Relaxed surfaces of LaTiNO2 (Ima2)

Miller indices refer to the conventional cell with roughly a = 5.6 Å, b = 5.6 Å, c = 8.0 Å. A slab's termination, or an adsorbate's site, needn't be the most stable one. Unless it was free, the lattice is the bulk crystal's, which may come from another functional.

A (100) slab (8 La, 8 N, 16 O and 8 Ti atoms), relaxed in r2SCAN with the first 16 atoms held:
40
Lattice="5.5405 0 0 0 8.1868 0 0 0 26.6244" pbc="T T F"
Ti 4.131 0.177 11.939
N 3.782 1.97 11.939
La 1.354 2.141 11.939
Ti 4.18 4.27 11.939
N 4.529 6.063 11.939
La 1.417 6.235 11.939
O 0 0.255 13.312
O 0 3.767 13.312
O 2.77 4.348 13.312
O 2.77 7.861 13.312
Ti 1.41 0.177 14.685
N 1.759 1.97 14.685
La 4.187 2.141 14.685
Ti 1.361 4.27 14.685
N 1.012 6.063 14.685
La 4.124 6.235 14.685
O 5.094 0.073 8.278
O 3.217 4.166 8.278
Ti 1.144 0.135 9.207
N 1.562 1.972 9.156
La 4.073 2.066 9.219
Ti 1.627 4.229 9.207
N 1.208 6.065 9.156
La 4.238 6.159 9.219
O 5.311 3.856 10.352
O 3 7.95 10.352
O 0.264 0.181 10.833
O 2.506 4.274 10.833
O 5.272 3.944 15.812
O 3.039 8.038 15.812
O 0.252 0.206 16.283
O 2.518 4.3 16.283
La 1.466 2.11 17.381
Ti 4.402 4.025 17.444
La 1.305 6.203 17.381
Ti 3.909 8.118 17.444
N 4.001 2.164 17.483
N 4.31 6.258 17.483
O 2.322 0 18.353
O 0.448 4.094 18.353

A (100) slab (8 La, 8 N, 16 O and 8 Ti atoms), relaxed in r2SCAN with the first 20 atoms held:
40
Lattice="5.5405 0 0 0 8.1868 0 0 0 25.2513" pbc="T T F"
O 0 0.255 10.566
O 0 3.767 10.566
O 2.77 4.348 10.566
O 2.77 7.861 10.566
Ti 4.131 0.177 11.939
N 3.782 1.97 11.939
La 1.354 2.141 11.939
Ti 4.18 4.27 11.939
N 4.529 6.063 11.939
La 1.417 6.235 11.939
O 0 0.255 13.312
O 0 3.767 13.312
O 2.77 4.348 13.312
O 2.77 7.861 13.312
Ti 1.41 0.177 14.685
N 1.759 1.97 14.685
La 4.187 2.141 14.685
Ti 1.361 4.27 14.685
N 1.012 6.063 14.685
La 4.124 6.235 14.685
O 0.804 2.739 8.043
O 1.966 6.833 8.043
O 5.076 0.115 8.115
O 3.234 4.209 8.115
Ti 1.087 0.045 9.004
N 1.64 1.957 8.961
Ti 1.683 4.138 9.004
N 1.13 6.051 8.961
La 4.237 2.162 9.191
La 4.074 6.255 9.191
O 5.534 0.18 16.114
O 2.777 4.274 16.114
O 0.003 3.864 16.162
O 2.768 7.958 16.162
La 1.466 2.063 17.194
La 1.305 6.156 17.194
Ti 4.171 0.106 17.457
Ti 4.14 4.2 17.457
N 3.953 1.985 17.702
N 4.358 6.078 17.702

A (103) slab (20 La, 20 N, 40 O and 20 Ti atoms), relaxed in r2SCAN with the first 34 atoms held:
100
Lattice="9.6073 0 0 3.1952 10.6104 0 0 0 27.8594" pbc="T T F"
Ti 1.847 3.809 12.17
Ti 3.445 9.114 12.17
O 8.858 0.226 12.331
O 10.455 5.531 12.331
N 5.65 5.141 12.554
N 7.248 10.446 12.554
La 5.023 2.794 12.708
La 6.621 8.099 12.708
O 9.904 2.804 12.851
O 11.502 8.109 12.851
Ti 8.287 1.819 13.392
Ti 9.884 7.124 13.392
O 6.503 0.935 13.553
O 8.1 6.24 13.553
N 2.712 3.913 13.776
N 4.31 9.218 13.776
La 1.888 0.911 13.93
La 3.485 6.216 13.93
O 7.549 3.513 14.073
O 9.147 8.818 14.073
Ti 6.745 5.227 14.614
Ti 8.342 10.532 14.614
O 4.148 1.644 14.775
O 5.746 6.949 14.775
N 8.95 1.254 14.998
N 10.548 6.56 14.998
La 9.921 4.212 15.152
La 11.518 9.518 15.152
O 5.194 4.222 15.295
O 6.792 9.527 15.295
Ti 3.577 3.237 15.836
Ti 5.175 8.542 15.836
O 1.793 2.353 15.997
O 3.391 7.658 15.997
O 1.367 4.201 7.52
O 2.982 9.393 7.561
La 4.723 0.091 8.198
O 9.376 8.69 8.478
Ti 11.113 9.547 8.545
Ti 9.567 4.294 8.594
O 8.147 3.081 8.697
O 7.197 0.634 8.911
N 2.859 1.116 8.951
La 3.043 3.549 8.975
La 4.541 8.53 9.069
O 9.12 6.002 9.228
N 3.87 6.314 9.226
Ti 6.67 2.427 9.742
Ti 8.206 7.64 9.744
O 7.034 9.235 9.708
O 5.508 3.904 9.864
N 10.457 3.717 10.104
N 11.865 9.053 10.124
O 5.147 1.175 10.346
La 9.723 1.451 10.292
O 6.654 6.617 10.322
La 11.349 6.633 10.366
Ti 4.946 5.678 10.662
Ti 3.269 0.45 10.859
O 4.738 10.163 11.059
O 3.22 4.734 11.219
N 7.472 2.433 11.335
N 8.984 7.815 11.338
La 8.047 4.866 11.542
La 9.742 10.131 11.549
O 4.301 7.47 11.631
O 2.613 2.044 11.671
N 5.914 0.008 16.272
La 6.933 2.302 16.316
N 7.549 5.345 16.265
La 8.593 7.552 16.369
O 2.809 4.856 16.489
O 4.395 10.182 16.567
Ti 0.449 1.364 17.072
O 9.107 3.151 17.184
Ti 2.08 6.642 17.165
O 10.855 8.469 17.344
La 3.776 0.191 17.534
N 4.297 2.637 17.515
La 5.306 5.551 17.549
N 5.934 7.981 17.509
O 8.242 0.703 17.66
O 10.025 5.737 17.697
Ti 8.55 4.704 18.451
O 8.342 8.926 18.545
Ti 10.157 9.952 18.499
O 6.804 3.482 18.621
N 3.204 6.517 18.557
N 1.172 1.401 18.738
La 2.063 3.874 18.943
La 3.679 8.865 18.953
Ti 5.237 2.628 19.15
O 7.267 6.115 19.094
O 5.727 0.863 19.191
Ti 6.915 7.913 19.159
La 8.651 1.716 19.843
N 9.438 3.957 19.794
N 11.29 9.884 19.842
O 4.026 3.461 20.138
O 5.674 8.705 20.136

A (112) slab (8 La, 8 N, 16 O and 8 Ti atoms), relaxed in r2SCAN with the first 16 atoms held:
40
Lattice="5.6543 0 0 0.0472 7.8012 0 0 0 26.5729" pbc="T T F"
O 4.108 5.843 11.693
La 1.546 1.919 12
Ti 4.472 3.908 12.028
La 1.601 5.864 11.968
O 4.505 1.94 12.094
Ti 4.472 7.774 12.053
N 0.287 4.147 13.087
O 2.774 7.785 13.105
O 3.172 3.882 13.506
N 5.599 7.519 13.468
O 1.394 1.925 14.517
La 4.541 1.945 14.791
La 4.533 5.801 14.823
Ti 1.757 3.856 14.876
O 1.838 5.823 14.918
Ti 1.805 7.791 14.852
O 3.165 3.882 8.223
N 5.387 7.731 8.235
Ti 1.178 0.01 9.204
La 4.294 1.946 9.179
O 1.234 1.991 9.196
La 4.211 5.923 9.217
Ti 1.708 3.867 9.34
O 1.555 5.844 9.346
N 3.164 0.196 10.32
O 5.427 3.946 10.32
N 2.604 3.716 10.899
O 0.397 7.768 10.91
N 3.334 0.157 15.953
O 0.039 3.87 15.951
N 2.819 3.667 16.443
O 0.597 7.754 16.542
Ti 4.305 0.004 17.513
La 1.831 5.77 17.55
O 4.474 5.821 17.514
Ti 4.865 3.869 17.639
La 1.7 1.915 17.699
O 4.711 1.887 17.72
N 0.703 3.954 18.597
O 2.879 7.769 18.612
